Relaxed structures: Fm-3m HfO2(110) on Pnma MoO3(100)

3 cells of HfO2(110) on 4 of MoO3(100), with [1-10] along [010]; the film is strained by +3.5% and +3.3% in the plane and −2.8% along its normal. The learned potential PET-MAD placed the film on the substrate, for up to three pairs of terminations. DFT then relaxed up to 6 Å on each side of the interface, with the rest of the substrate held and the rest of the film rigid, and the same atoms of each slab alone.

The interface (33 Hf, 24 Mo and 138 O atoms), relaxed in r2SCAN+rVV10:
195
Lattice="3.6869 0 0 0 15.6058 0 0 0 53.76" pbc="T T F"
O 0.919 0.112 7.185
O 0.919 4.014 7.185
O 0.919 7.915 7.185
O 0.919 11.816 7.185
Mo 0.919 0.282 8.842
Mo 0.919 4.184 8.842
Mo 0.919 8.085 8.842
Mo 0.919 11.987 8.842
O 0.918 2.015 9.058
O 0.918 5.917 9.058
O 0.918 9.818 9.058
O 0.918 13.72 9.058
O 2.762 3.886 9.383
O 2.762 7.787 9.383
O 2.762 11.689 9.383
O 2.762 15.59 9.383
O 0.917 0.001 11.22
O 0.917 3.903 11.22
O 0.917 7.804 11.22
O 0.917 11.706 11.22
O 2.76 1.88 11.52
O 2.76 5.781 11.52
O 2.76 9.682 11.52
O 2.76 13.584 11.52
Mo 2.764 3.609 11.747
Mo 2.764 7.51 11.747
Mo 2.764 11.412 11.747
Mo 2.764 15.313 11.747
O 2.765 3.767 13.412
O 2.765 7.669 13.412
O 2.765 11.57 13.412
O 2.765 15.472 13.412
O 0.922 1.817 14.007
O 0.922 5.718 14.007
O 0.922 9.62 14.007
O 0.922 13.521 14.007
Mo 0.922 1.651 15.673
Mo 0.922 5.553 15.673
Mo 0.922 9.454 15.673
Mo 0.922 13.355 15.673
O 0.922 3.819 15.896
O 0.922 7.721 15.896
O 0.922 11.622 15.896
O 0.922 15.523 15.896
O 2.765 1.95 16.203
O 2.765 5.852 16.203
O 2.765 9.753 16.203
O 2.765 13.655 16.203
O 0.922 1.951 18.024
O 0.922 5.853 18.024
O 0.922 9.754 18.024
O 0.922 13.655 18.024
O 2.765 0.082 18.332
O 2.765 3.984 18.332
O 2.765 7.885 18.332
O 2.765 11.787 18.332
Mo 2.765 2.25 18.554
Mo 2.765 6.152 18.554
Mo 2.765 10.053 18.554
Mo 2.765 13.955 18.554
O 2.765 2.085 20.22
O 2.765 5.986 20.22
O 2.765 9.888 20.22
O 2.765 13.789 20.22
O 0.922 0.134 20.815
O 0.922 4.035 20.815
O 0.922 7.937 20.815
O 0.922 11.838 20.815
Mo 0.922 0.281 22.479
Mo 0.922 4.191 22.48
Mo 0.922 8.113 22.474
Mo 0.922 11.998 22.477
O 0.921 2.015 22.709
O 0.921 5.92 22.696
O 0.922 9.851 22.69
O 0.921 13.741 22.702
O 2.765 3.893 23.047
O 2.765 7.814 22.975
O 2.765 11.737 23.026
O 2.765 0.017 23.066
O 0.92 3.884 24.831
O 0.921 7.8 24.787
O 0.922 15.565 24.837
O 0.921 11.676 24.855
O 2.765 9.677 25.037
O 2.765 5.799 25.085
O 2.765 13.56 25.232
O 2.764 1.918 25.294
Mo 2.765 7.542 25.327
Mo 2.768 15.32 25.348
Mo 2.765 3.676 25.367
Mo 2.765 11.398 25.367
O 2.765 4.042 27.031
O 2.765 7.703 26.989
O 2.766 15.483 27.041
O 2.765 11.325 27.063
O 0.923 6.108 28.912
O 0.923 8.936 28.941
O 0.923 0.936 29.03
O 0.922 3.683 29.04
O 0.922 14.108 29.005
O 0.922 11.35 29.057
Hf 2.766 5 29.192
Hf 2.766 10.3 29.226
Hf 2.766 15.46 29.253
Hf 0.923 7.59 30.456
Hf 0.923 2.375 30.566
Hf 0.922 12.805 30.551
O 2.766 6.461 30.672
O 2.767 9.001 30.745
O 2.766 1.25 30.786
O 2.766 3.795 30.783
O 2.766 11.656 30.775
O 2.766 14.183 30.791
O 0.922 3.103 32.516
O 0.923 8.271 32.47
O 0.922 13.511 32.515
O 0.923 0.456 32.641
O 0.923 5.644 32.635
Hf 2.765 9.898 32.636
O 0.922 10.838 32.643
Hf 2.767 4.71 32.654
Hf 2.767 15.117 32.658
O 2.766 0.862 34.308
Hf 0.923 2.144 34.308
O 2.766 3.426 34.308
O 2.766 6.064 34.308
Hf 0.923 7.346 34.308
O 2.766 8.628 34.308
O 2.766 11.266 34.308
Hf 0.923 12.548 34.308
O 2.766 13.83 34.308
O 0.923 0.825 36.039
O 0.922 3.463 36.039
Hf 2.766 4.745 36.039
O 0.923 6.027 36.039
O 0.922 8.665 36.039
Hf 2.766 9.947 36.039
O 0.923 11.229 36.039
O 0.922 13.867 36.039
Hf 2.766 15.149 36.039
O 2.766 0.862 37.771
Hf 0.923 2.144 37.771
O 2.766 3.426 37.77
O 2.766 6.064 37.771
Hf 0.923 7.346 37.771
O 2.766 8.628 37.77
O 2.766 11.266 37.771
Hf 0.923 12.548 37.771
O 2.766 13.83 37.77
O 0.923 0.825 39.502
O 0.922 3.463 39.502
Hf 2.766 4.745 39.502
O 0.923 6.027 39.502
O 0.922 8.665 39.502
Hf 2.766 9.947 39.502
O 0.923 11.229 39.502
O 0.922 13.867 39.502
Hf 2.766 15.149 39.502
O 2.766 0.862 41.234
Hf 0.923 2.144 41.234
O 2.766 3.426 41.233
O 2.766 6.064 41.234
Hf 0.923 7.346 41.234
O 2.766 8.628 41.233
O 2.766 11.266 41.234
Hf 0.923 12.548 41.234
O 2.766 13.83 41.233
Hf 2.765 4.745 42.888
Hf 2.765 9.947 42.888
Hf 2.765 15.149 42.888
O 0.924 0.824 42.965
O 0.924 3.471 42.965
O 0.924 6.026 42.965
O 0.924 8.673 42.965
O 0.924 11.228 42.965
O 0.924 13.875 42.965
O 2.768 0.866 44.698
O 2.768 3.41 44.7
O 2.768 6.068 44.698
O 2.768 8.613 44.7
O 2.768 11.27 44.698
O 2.768 13.814 44.7
Hf 0.926 2.144 44.88
Hf 0.926 7.346 44.88
Hf 0.926 12.548 44.88
Hf 2.768 4.743 46.207
Hf 2.768 9.945 46.207
Hf 2.768 15.147 46.207
O 0.924 0.767 46.457
O 0.925 3.528 46.458
O 0.924 5.969 46.457
O 0.925 8.73 46.458
O 0.924 11.171 46.457
O 0.925 13.932 46.458

The strained slab of Fm-3m HfO2(110) alone (33 Hf and 66 O atoms), relaxed in r2SCAN+rVV10:
99
Lattice="3.6869 0 0 0 15.6058 0 0 0 30.72" pbc="T T F"
O 0.921 0.347 6.639
O 0.922 3.134 6.593
O 0.921 5.549 6.639
O 0.922 8.335 6.593
O 0.921 10.751 6.639
O 0.922 13.537 6.593
Hf 2.765 4.235 6.922
Hf 2.765 9.437 6.922
Hf 2.765 14.639 6.922
Hf 0.922 1.707 8.116
Hf 0.922 6.909 8.116
Hf 0.922 12.111 8.116
O 2.764 0.324 8.43
O 2.766 2.841 8.368
O 2.764 5.526 8.43
O 2.766 8.043 8.368
O 2.764 10.728 8.43
O 2.766 13.245 8.368
O 0.92 1.178 10.168
O 0.92 6.38 10.168
O 0.92 11.581 10.168
O 0.923 3.835 10.351
Hf 2.769 4.781 10.373
O 0.923 9.037 10.351
Hf 2.769 9.982 10.373
O 0.923 14.239 10.351
Hf 2.769 15.184 10.373
O 2.766 0.86 11.995
Hf 0.922 2.142 11.995
O 2.766 3.424 11.995
O 2.766 6.062 11.995
Hf 0.922 7.344 11.995
O 2.766 8.626 11.995
O 2.766 11.264 11.995
Hf 0.922 12.546 11.995
O 2.766 13.828 11.995
O 0.922 0.823 13.726
O 0.922 3.461 13.727
Hf 2.766 4.743 13.727
O 0.922 6.025 13.726
O 0.922 8.663 13.727
Hf 2.766 9.945 13.727
O 0.922 11.227 13.726
O 0.922 13.865 13.727
Hf 2.766 15.147 13.727
O 2.766 0.86 15.458
Hf 0.922 2.142 15.458
O 2.766 3.424 15.458
O 2.766 6.062 15.458
Hf 0.922 7.344 15.458
O 2.766 8.626 15.458
O 2.766 11.264 15.458
Hf 0.922 12.546 15.458
O 2.766 13.828 15.458
O 0.922 0.823 17.189
O 0.922 3.461 17.19
Hf 2.766 4.743 17.189
O 0.922 6.025 17.189
O 0.922 8.663 17.19
Hf 2.766 9.945 17.189
O 0.922 11.227 17.189
O 0.922 13.865 17.19
Hf 2.766 15.147 17.189
O 2.766 0.86 18.921
Hf 0.922 2.142 18.921
O 2.766 3.424 18.921
O 2.766 6.062 18.921
Hf 0.922 7.344 18.921
O 2.766 8.626 18.921
O 2.766 11.264 18.921
Hf 0.922 12.546 18.921
O 2.766 13.828 18.921
Hf 2.765 4.743 20.576
Hf 2.765 9.945 20.576
Hf 2.765 15.147 20.576
O 0.924 0.822 20.652
O 0.924 3.469 20.653
O 0.924 6.023 20.652
O 0.924 8.671 20.653
O 0.924 11.225 20.652
O 0.924 13.873 20.653
O 2.768 0.864 22.385
O 2.768 3.408 22.387
O 2.768 6.066 22.385
O 2.768 8.61 22.387
O 2.768 11.268 22.385
O 2.768 13.812 22.387
Hf 0.926 2.142 22.568
Hf 0.926 7.344 22.568
Hf 0.926 12.546 22.568
Hf 2.767 4.741 23.895
Hf 2.767 9.943 23.895
Hf 2.767 15.145 23.895
O 0.924 0.765 24.145
O 0.925 3.526 24.146
O 0.924 5.967 24.145
O 0.925 8.728 24.146
O 0.924 11.169 24.145
O 0.925 13.93 24.146
